Relaxed structures: P42/mnm SnO2(110) on P42/mnm ZnF2(110)

1 cell of SnO2(110) on 1 of ZnF2(110), with [001] along [001]; the film is strained by −1.5% and −2.3% in the plane and +1.1% along its normal. The learned potential PET-MAD placed the film on the substrate, for up to three pairs of terminations. DFT then relaxed up to 6 Å on each side of the interface, with the rest of the substrate held and the rest of the film rigid, and the same atoms of each slab alone.

The interface (24 F, 24 O, 12 Sn and 12 Zn atoms), relaxed in r2SCAN+rVV10:
72
Lattice="3.132 0 0 0 6.6227 0 0 0 53.76" pbc="T T F"
F 0.002 6.622 7.114
Zn 1.568 0.003 8.251
F 1.57 2.089 8.27
F 1.568 4.542 8.282
Zn 0.004 3.315 8.485
F 3.132 0.009 9.685
F 0.001 3.308 10.449
Zn 0.001 -0.001 11.682
F 1.568 1.308 11.73
F 1.568 5.313 11.726
Zn 1.567 3.31 11.763
F 0 3.311 13.029
F 0 0 13.728
Zn 1.566 0 15.034
F 1.566 2.005 15.034
Zn 0 3.311 15.034
F 1.566 4.617 15.034
F 0 0 16.34
F 0 3.311 17.04
Zn 0 0 18.346
F 1.566 1.306 18.346
Zn 1.566 3.311 18.346
F 1.566 5.317 18.346
F 0 3.311 19.651
F 0 0 20.351
Zn 3.131 3.313 21.632
Zn 1.567 0.001 21.68
F 1.566 2.011 21.663
F 1.565 4.615 21.656
F 3.131 6.622 22.986
F 3.131 3.329 23.635
F 1.563 1.349 24.905
Zn 1.566 3.322 24.881
F 1.564 5.297 24.932
Zn 3.129 0.012 25.028
F 3.131 3.318 26.274
O 3.13 0.034 26.982
Sn 1.564 0.026 28.257
O 1.565 2.066 28.293
O 1.565 4.607 28.266
Sn 3.13 3.337 28.369
O 3.131 0.024 29.624
O 3.128 3.355 30.402
Sn 3.129 0.036 31.686
O 1.563 1.33 31.703
Sn 1.562 3.349 31.726
O 1.563 5.368 31.71
O 3.129 3.352 33.028
O 3.129 0.038 33.767
Sn 1.563 0.039 35.096
O 1.563 2.064 35.093
Sn 3.129 3.35 35.096
O 1.564 4.637 35.097
O 3.129 0.041 36.424
O 3.129 3.349 37.163
Sn 3.129 0.039 38.492
O 1.564 1.325 38.493
Sn 1.563 3.35 38.492
O 1.563 5.375 38.489
O 3.129 3.352 39.82
O 3.129 0.038 40.559
Sn 1.563 0.037 41.831
O 1.564 2.049 41.874
Sn 3.129 3.347 41.935
O 1.564 4.648 41.887
O 3.128 0.042 43.17
O 3.13 3.337 43.989
Sn 3.129 0.033 45.161
O 1.564 5.42 45.434
O 1.564 1.265 45.462
Sn 1.563 3.344 45.456
O 3.127 3.355 46.646

The strained slab of P42/mnm SnO2(110) alone (24 O and 12 Sn atoms), relaxed in r2SCAN+rVV10:
36
Lattice="3.132 0 0 0 6.6227 0 0 0 33.6" pbc="T T F"
O 3.128 0.035 6.943
Sn 1.562 0.037 8.132
O 1.562 2.113 8.161
O 1.562 4.585 8.168
Sn 3.128 3.348 8.435
O 3.128 0.041 9.606
O 3.129 3.347 10.42
Sn 3.129 0.038 11.653
O 1.564 1.339 11.717
O 1.564 5.359 11.713
Sn 1.563 3.349 11.76
O 3.129 3.352 13.035
O 3.129 0.038 13.773
Sn 1.563 0.039 15.102
O 1.563 2.064 15.1
Sn 3.129 3.35 15.102
O 1.564 4.637 15.103
O 3.129 0.041 16.431
O 3.129 3.349 17.169
Sn 3.129 0.039 18.498
O 1.564 1.325 18.499
Sn 1.563 3.35 18.498
O 1.563 5.375 18.495
O 3.129 3.352 19.827
O 3.129 0.038 20.565
Sn 1.563 0.037 21.838
O 1.564 2.049 21.881
Sn 3.129 3.347 21.942
O 1.564 4.648 21.893
O 3.128 0.042 23.177
O 3.13 3.337 23.996
Sn 3.129 0.033 25.167
O 1.564 5.42 25.44
O 1.564 1.265 25.468
Sn 1.563 3.344 25.462
O 3.127 3.355 26.653
